Relaxed surfaces of Al2MgO4 (Cm)

Miller indices refer to the conventional cell with roughly a = 11.4 Å, b = 11.4 Å, c = 8.1 Å, beta = 90.0°. A slab's termination, or an adsorbate's site, needn't be the most stable one. Unless it was free, the lattice is the bulk crystal's, which may come from another functional.

A (023) slab (80 Al, 40 Mg and 160 O atoms), relaxed in r2SCAN with the first 100 atoms held:
280
Lattice="11.4379 0 0 5.6976 18.9375 0 0 0 26.5206" pbc="T T F"
Mg 2.858 9.455 11.131
Mg 8.566 9.46 11.14
Mg 5.703 18.928 11.134
Mg 11.422 18.924 11.136
O 8.684 1.729 11.237
O 2.878 1.799 11.234
O 5.73 11.303 11.266
O 11.423 11.226 11.39
O 7.238 15.879 11.367
O 5.622 1.86 11.522
O 11.476 1.899 11.467
O 12.714 6.523 11.545
O 8.573 11.362 11.472
O 14.306 11.37 11.456
O 9.844 15.938 11.491
O 13.059 15.946 11.508
O 15.683 15.921 11.454
O 4.453 6.492 11.581
O 6.996 6.476 11.567
O 10.172 6.524 11.566
Al 5.714 5.125 12.039
Al 11.445 5.159 12.041
Al 8.587 14.612 12.039
Al 14.297 14.603 12.043
O 4.139 13.287 12.528
O 9.858 13.262 12.54
O 8.663 17.9 12.545
O 1.281 3.82 12.563
O 4.415 3.827 12.578
O 10.173 3.817 12.557
O 5.73 8.386 12.645
O 7.299 13.287 12.551
O 13.017 13.28 12.554
O 14.295 17.853 12.597
O 6.942 3.867 12.664
O 11.423 8.532 12.664
O 2.868 8.491 12.817
O 8.573 8.509 12.821
O 5.6 18.037 12.827
O 11.455 17.969 12.822
Mg 5.732 10.314 12.947
Al 11.45 10.314 12.948
Mg 8.601 0.844 12.953
Mg 2.882 0.85 12.951
Al 5.714 2.586 13.239
Al 8.578 12.052 13.249
Al 9.997 16.768 13.246
Al 11.445 2.566 13.267
Al 4.279 7.309 13.273
Al 7.164 7.305 13.273
Al 9.998 7.313 13.271
Al 12.883 7.316 13.268
Al 14.306 12.043 13.253
Mg 7.134 16.778 13.269
Al 12.866 16.774 13.259
Al 15.731 16.788 13.288
Mg 2.847 4.3 13.579
Mg 8.577 4.296 13.57
Mg 5.703 13.764 13.575
Mg 11.422 13.769 13.573
O 11.449 6.144 13.705
O 8.663 15.507 13.676
O 14.295 15.577 13.673
O 5.704 6.066 13.829
O 12.957 10.72 13.806
O 2.854 6.203 13.912
O 8.587 6.211 13.895
O 4.125 10.779 13.93
O 7.34 10.786 13.947
O 9.964 10.761 13.893
O 11.455 15.678 13.906
O 1.277 1.317 14.006
O 10.172 1.333 14.021
O 4.453 1.365 14.005
O 6.996 1.364 13.984
O 5.6 15.638 13.962
Al 5.726 0 14.48
Al 8.578 9.444 14.482
Al 2.868 9.453 14.478
Al 5.693 18.903 14.478
O 4.139 8.103 14.979
O 7.299 8.121 14.993
O 9.858 8.128 14.967
O 13.017 8.128 14.99
O 8.576 12.694 15.036
O 14.382 12.741 14.984
O 10.152 17.595 14.996
O 12.698 17.598 15.003
O 15.831 17.605 15.017
O 11.449 3.227 15.084
O 5.704 3.372 15.103
O 6.921 17.646 15.103
O 2.854 3.35 15.261
O 8.587 3.332 15.257
O 5.736 12.81 15.262
O 11.319 12.878 15.267
Al 5.731 5.155 15.387
Mg 11.451 5.155 15.386
Mg 8.58 14.623 15.393
Mg 14.299 14.629 15.39
O 10.046 3.713 7.459
O 4.192 13.256 7.53
O 7.252 13.299 7.538
Al 11.446 15.116 7.488
O 6.804 3.521 7.614
O 4.088 4.527 7.625
Al 2.834 5.663 7.56
O 1.557 4.56 7.694
O 3.042 9.416 7.676
O 10.184 14.026 7.726
O 12.698 14.01 7.708
O 5.756 0.171 7.846
O 8.522 9.39 7.838
O 5.717 18.68 7.796
Mg 11.283 1.827 7.905
O 11.259 9.429 7.918
Mg 14.531 11.381 7.937
O 14.375 18.767 7.926
O 8.535 18.878 7.916
O 5.788 9.371 8.001
Mg 8.407 11.36 7.982
O 11.445 16.699 8.133
Al 5.947 1.977 8.183
Mg 12.876 8.423 8.262
Al 5.731 12.831 8.33
Al 10.002 17.965 8.339
Al 8.582 3.25 8.35
Al 4.322 8.423 8.418
Al 12.877 17.953 8.367
Al 2.866 3.419 8.502
Mg 5.821 5.026 8.517
Mg 11.163 5.003 8.469
Al 7.208 8.319 8.487
Al 9.898 8.332 8.453
Mg 8.403 14.497 8.499
Mg 14.479 14.459 8.489
Al 7.111 17.75 8.48
Al 15.783 17.689 8.483
O 2.967 7.017 8.566
Al 11.44 12.858 8.563
O 8.533 7.095 8.748
O 8.601 16.539 8.804
O 5.721 7.021 8.891
O 11.29 6.981 8.929
O 14.323 16.447 8.866
O 1.62 2.178 8.994
O 4.258 2.211 8.979
O 5.745 16.476 8.974
O 12.719 11.643 9.073
O 10.148 11.677 9.105
O 7.37 1.861 9.168
O 9.911 1.976 9.199
O 4.486 11.535 9.237
O 6.981 11.561 9.238
Al 11.415 10.262 9.536
Al 2.849 0.863 9.573
Al 8.681 0.763 9.685
Al 5.749 10.292 9.661
O 8.678 4.133 9.984
O 5.71 13.722 10.126
O 12.986 18.299 10.134
O 9.879 18.422 10.08
O 2.86 4.12 10.195
O 4.442 8.9 10.186
O 6.958 8.938 10.235
O 10.157 8.991 10.189
O 12.674 8.994 10.182
O 15.552 18.345 10.185
O 7.342 18.46 10.164
O 11.454 4.197 10.348
O 11.452 13.553 10.253
O 5.625 4.265 10.357
Mg 8.604 6.064 10.407
O 8.582 13.672 10.354
O 14.297 13.674 10.351
Mg 2.875 6.086 10.51
Al 5.732 15.497 10.468
Al 11.428 7.704 10.722
Mg 11.456 15.412 10.659
Al 1.407 3.019 10.83
Mg 7.185 3.002 10.846
Al 10.025 2.973 10.783
Al 5.729 7.682 10.828
Al 4.285 12.449 10.818
Al 9.962 12.445 10.847
Al 12.915 12.439 10.844
Al 7.163 12.458 10.827
Al 14.304 17.128 10.791
Al 8.586 17.192 10.808
Al 4.326 3.029 10.873
Al 1.462 2.126 15.719
Al 10.03 2.145 15.686
Al 4.282 2.163 15.72
Al 7.13 2.164 15.696
Al 2.861 6.925 15.692
Al 8.586 6.919 15.722
Al 4.246 11.606 15.666
Al 7.185 11.609 15.682
Al 5.704 16.372 15.693
Al 11.432 16.425 15.739
Mg 12.826 11.642 15.753
Al 10.003 11.665 15.77
Mg 5.707 8.552 16.023
Mg 14.254 18.002 16.029
Mg 11.418 8.605 16.081
O 14.373 10.342 16.134
O 8.576 10.409 16.129
Mg 8.566 17.983 16.123
O 5.743 0.989 16.173
O 11.438 0.903 16.252
O 2.908 1.007 16.34
O 8.578 1.001 16.328
O 7.221 5.584 16.266
O 9.815 5.606 16.294
O 13.092 5.625 16.295
O 4.273 5.684 16.294
O 5.725 10.489 16.294
O 6.945 15.112 16.375
O 10.157 15.231 16.36
O 12.71 15.183 16.362
O 15.854 15.151 16.416
O 11.29 10.488 16.51
Al 2.808 4.263 16.915
Al 8.577 4.317 16.941
Al 5.738 13.753 16.949
Al 11.33 13.817 16.867
O 4.108 3.089 17.298
O 10.014 12.679 17.28
O 1.588 2.971 17.415
O 9.871 2.93 17.456
O 7.288 2.955 17.489
O 8.682 7.604 17.545
O 4.412 12.446 17.48
O 6.985 12.426 17.5
O 12.538 12.674 17.477
O 2.879 7.552 17.577
O 11.627 17.153 17.604
O 11.472 7.529 17.685
O 5.748 17.173 17.651
O 8.578 16.964 17.801
Al 0.191 0.038 17.876
Mg 5.672 0.136 18.046
Al 8.584 1.771 17.969
Al 10.084 6.336 18.007
Al 12.823 6.349 18.003
O 5.597 7.594 17.983
Mg 8.814 9.611 18.001
Mg 14.14 9.568 17.977
Al 5.706 11.22 17.974
O 14.374 17.027 18.006
Al 2.914 1.61 18.115
Al 4.286 6.178 18.101
Al 15.629 15.586 18.139
Al 9.826 15.699 18.112
Al 12.778 15.694 18.103
Al 7.196 15.78 18.098
Al 11.442 11.276 18.207
Mg 7.133 6.203 18.252
Mg 11.485 3.475 18.428
O 8.746 5.182 18.539
O 2.801 5.253 18.503
Mg 5.487 3.211 18.602
Mg 14.064 12.61 18.578
Mg 8.722 12.674 18.636
O 5.702 14.781 18.596
O 11.312 14.834 18.617
O 10.063 0.533 18.713
O 1.497 0.736 18.73
O 11.478 5.338 18.697
O 5.553 5.182 18.847
O 6.992 10.046 18.799
O 8.487 14.686 18.777
O 14.197 14.715 18.769
O 7.498 0.634 18.934
O 4.449 10.12 18.853
O 13.005 10.773 18.946
O 4.46 1.325 18.963
Al 5.692 8.981 18.955
O 9.884 10.9 19.016
Al 14.445 18.431 18.954

A (421) slab (80 Al, 40 Mg and 160 O atoms), relaxed in r2SCAN with the first 105 atoms held:
280
Lattice="11.4472 0 0 5.6686 18.9462 0 0 0 26.5255" pbc="T T F"
O 1.263 2.095 11.031
O 4.432 2.109 11.026
O 6.994 2.108 11.047
O 10.159 2.108 11.019
O 11.533 6.718 10.996
O 7.265 11.575 11.022
O 9.814 11.584 11.017
O 12.954 11.591 10.999
O 14.233 16.161 10.981
Al 11.438 3.437 11.543
Al 5.709 3.451 11.529
Al 8.539 12.901 11.54
Al 14.257 12.889 11.527
O 4.438 4.817 12.04
O 6.971 4.819 12.035
O 12.732 4.753 12.024
O 14.166 9.625 12.049
O 7.293 14.247 12.032
O 5.73 0.196 12.13
O 11.431 0.186 12.106
O 10.213 4.721 12.126
O 8.564 9.665 12.108
O 9.931 14.218 12.114
O 12.866 14.243 12.095
O 15.503 14.252 12.057
O 5.788 9.44 12.199
O 2.815 0.109 12.33
O 8.618 0.082 12.332
O 11.39 9.61 12.314
Mg 2.822 7.752 12.441
Mg 8.551 7.752 12.442
Mg 5.65 17.23 12.436
Mg 11.382 17.229 12.439
Al 1.407 1.295 12.744
Al 10.022 1.299 12.744
Al 11.435 6.017 12.743
Mg 4.248 10.768 12.748
Al 9.967 10.771 12.743
Al 12.857 10.77 12.726
Al 4.279 1.287 12.754
Al 7.152 1.29 12.755
Al 5.704 6.041 12.763
Al 7.132 10.766 12.756
Al 8.521 15.521 12.77
Al 14.256 15.505 12.767
Mg 2.859 4.301 13.063
Mg 8.577 4.301 13.065
Mg 5.691 13.78 13.063
Al 11.416 13.774 13.063
O 5.703 2.497 13.197
O 11.448 2.467 13.201
O 8.572 11.961 13.189
O 14.153 12.032 13.181
O 2.83 2.382 13.418
O 8.592 2.368 13.394
O 5.798 11.885 13.432
O 11.38 11.995 13.367
O 7.219 16.758 13.435
O 9.755 16.795 13.353
O 4.424 7.275 13.455
O 6.976 7.263 13.467
O 10.144 7.276 13.462
O 12.706 7.276 13.484
O 12.978 16.742 13.458
O 15.526 16.752 13.453
Al 5.704 8.605 13.979
Al 11.422 8.618 13.966
Al 8.523 18.057 13.963
Al 14.252 18.069 13.976
O 1.463 0.465 14.531
O 4.1 0.474 14.493
O 7.337 0.468 14.468
O 5.697 5.354 14.542
O 6.997 9.921 14.46
O 10.151 9.984 14.476
O 12.684 9.986 14.471
O 8.432 14.793 14.486
O 14.276 14.833 14.544
O 9.976 0.44 14.55
O 11.443 5.363 14.566
O 4.479 9.889 14.562
O 11.501 14.608 14.635
O 2.884 5.249 14.769
O 8.527 5.277 14.766
O 5.656 14.777 14.751
Mg 11.426 3.45 14.875
Mg 5.694 3.451 14.872
Mg 8.535 12.919 14.877
Mg 14.264 12.919 14.878
Al 2.853 1.726 15.204
Al 8.565 1.743 15.206
Al 4.287 6.467 15.18
Al 7.12 6.463 15.181
Al 9.992 6.454 15.19
Al 12.865 6.458 15.192
Al 5.701 11.184 15.179
Al 11.416 11.208 15.199
Al 7.123 15.938 15.162
Mg 9.961 15.936 15.184
Al 12.845 15.934 15.192
Al 15.68 15.939 15.179
Mg 5.735 0.001 15.499
Mg 2.842 9.469 15.502
Mg 8.572 9.468 15.499
Al 5.682 18.941 15.499
O 9.876 14.138 7.047
O 7.084 4.858 7.052
O 4.374 13.867 7.067
O 8.436 18.076 7.166
O 1.512 4.095 7.255
O 10.177 4.291 7.258
O 5.659 8.678 7.267
O 11.373 8.67 7.339
O 14.304 18.327 7.288
Mg 5.858 6.645 7.411
Mg 11.28 6.722 7.527
O 2.807 8.683 7.487
O 8.459 8.796 7.505
Mg 8.602 16.228 7.452
Mg 14.225 16.468 7.541
O 11.551 18.132 7.488
O 5.629 18.323 7.497
Mg 4.255 0.363 7.775
Al 8.688 5.032 7.801
Al 1.563 0.197 7.895
Al 4.3 9.664 7.934
Al 7.218 0.328 7.998
Al 9.948 0.45 7.978
Al 6.976 9.747 7.957
Al 9.989 9.691 7.987
Al 12.748 9.707 7.976
Al 11.119 14.807 8.03
Al 11.502 3.512 8.079
Al 2.577 5.11 8.091
Al 5.42 14.752 8.05
O 2.698 1.5 8.233
O 11.338 10.947 8.246
O 5.589 10.969 8.22
Mg 9.001 12.864 8.191
O 8.531 1.587 8.281
Mg 6.431 3.48 8.275
O 4.024 6.207 8.343
Mg 14.841 12.757 8.266
O 9.607 6.495 8.432
O 14.238 10.935 8.436
O 12.669 15.642 8.377
O 6.917 15.691 8.398
O 5.867 1.615 8.491
O 11.303 1.737 8.484
O 8.492 11.042 8.499
O 12.908 6.433 8.622
O 15.763 16.031 8.683
O 10.068 16.06 8.741
O 7.01 6.722 8.872
Al 2.797 7.683 9.043
Al 8.452 7.725 9.112
Al 5.606 17.337 9.088
Al 11.333 17.371 9.122
O 8.319 4.395 9.504
O 11.304 13.909 9.615
O 2.835 4.437 9.736
O 4.194 8.98 9.711
O 9.738 9.062 9.706
O 13.021 9.05 9.676
O 5.605 13.919 9.675
O 6.911 18.533 9.659
O 12.685 18.529 9.715
O 15.837 18.624 9.693
O 11.525 4.287 9.786
O 7.131 9.18 9.758
O 10.154 18.589 9.755
Mg 2.841 2.465 9.874
O 5.67 4.428 9.869
Mg 5.73 11.935 9.918
Mg 11.416 11.949 9.911
O 8.569 13.857 9.872
O 14.232 13.867 9.864
Mg 8.609 2.521 9.966
Al 12.823 15.033 10.247
Al 5.708 0.91 10.302
Al 11.447 0.927 10.306
Al 4.256 5.54 10.294
Al 7.114 5.645 10.301
Mg 9.961 5.566 10.274
Al 14.246 10.326 10.319
Al 8.522 10.353 10.327
Al 7.115 15.034 10.287
Al 12.826 5.577 10.369
Al 9.964 15.116 10.379
Al 15.658 15.097 10.384
Al 5.702 8.551 10.635
Mg 11.393 8.585 10.642
Mg 8.536 18.097 10.637
O 2.881 6.762 10.697
O 5.707 16.235 10.725
O 11.47 16.213 10.736
Mg 14.268 18.089 10.671
O 8.489 6.812 10.802
O 4.042 11.627 10.854
O 5.606 6.812 11.018
O 8.528 16.142 10.96
O 8.437 17.189 15.648
O 5.729 7.633 15.671
O 11.428 7.669 15.682
O 14.304 17.12 15.655
O 1.599 2.989 15.826
O 4.134 3.001 15.834
O 7.274 3.005 15.822
O 9.821 3 15.777
O 2.857 7.544 15.815
O 12.655 12.426 15.839
O 11.506 17.04 15.793
O 5.66 17.131 15.756
O 8.553 7.562 15.875
O 4.427 12.406 15.899
O 6.983 12.446 15.868
O 10.126 12.448 15.862
Al 2.785 4.211 16.443
Al 8.57 4.153 16.43
Al 5.628 13.759 16.422
Al 11.425 13.793 16.445
O 6.92 15.07 16.888
O 12.698 15.059 16.878
O 8.499 1.002 16.966
O 2.919 1.051 17.003
O 4.216 5.588 16.975
O 9.808 5.609 16.97
O 7.179 5.651 17.016
O 13.07 5.674 17.013
O 15.863 15.165 16.967
O 11.473 0.704 17.087
O 5.895 10.498 17.058
O 11.338 10.517 17.09
O 10.207 15.085 17.078
O 5.622 0.946 17.227
O 14.079 10.377 17.221
Mg 5.762 8.58 17.429
Al 4.316 2.222 17.483
Al 8.583 6.798 17.546
Mg 11.584 8.577 17.453
O 8.631 10.428 17.458
Al 12.887 11.763 17.522
Al 5.733 16.398 17.508
Al 11.461 16.424 17.505
Mg 8.691 18.077 17.451
Mg 14.423 18.077 17.47
Mg 10.064 2.183 17.634
Al 5.704 4.886 17.57
Al 2.86 6.949 17.558
Al 7.094 11.83 17.562
Al 10.01 11.825 17.569
Mg 11.445 4.955 17.843
Al 7.233 2.112 17.933
Mg 8.515 14.648 17.904
Mg 14.258 14.619 17.909
Al 1.546 2.129 18.019
Al 4.277 11.701 17.953
O 2.96 3.315 18.077
O 5.694 3.299 18.132
O 8.493 3.409 18.076
O 5.706 12.85 18.097
O 11.447 12.789 18.073
O 4.185 7.914 18.246
O 8.556 12.72 18.212
O 14.242 12.746 18.173
O 11.588 3.183 18.258
O 7.121 17.244 18.266
O 12.82 17.322 18.278
O 9.919 7.941 18.36
O 7.382 7.952 18.395
O 13.194 8.118 18.447
O 16.094 17.545 18.412
O 10.36 17.592 18.373
Al 8.657 9.063 18.483
Al 3.137 9.295 18.618
Al 6.075 18.653 18.597
Al 11.752 18.731 18.622
O 1.34 0.929 19.314
O 6.984 1.044 19.346
O 4.119 10.528 19.287
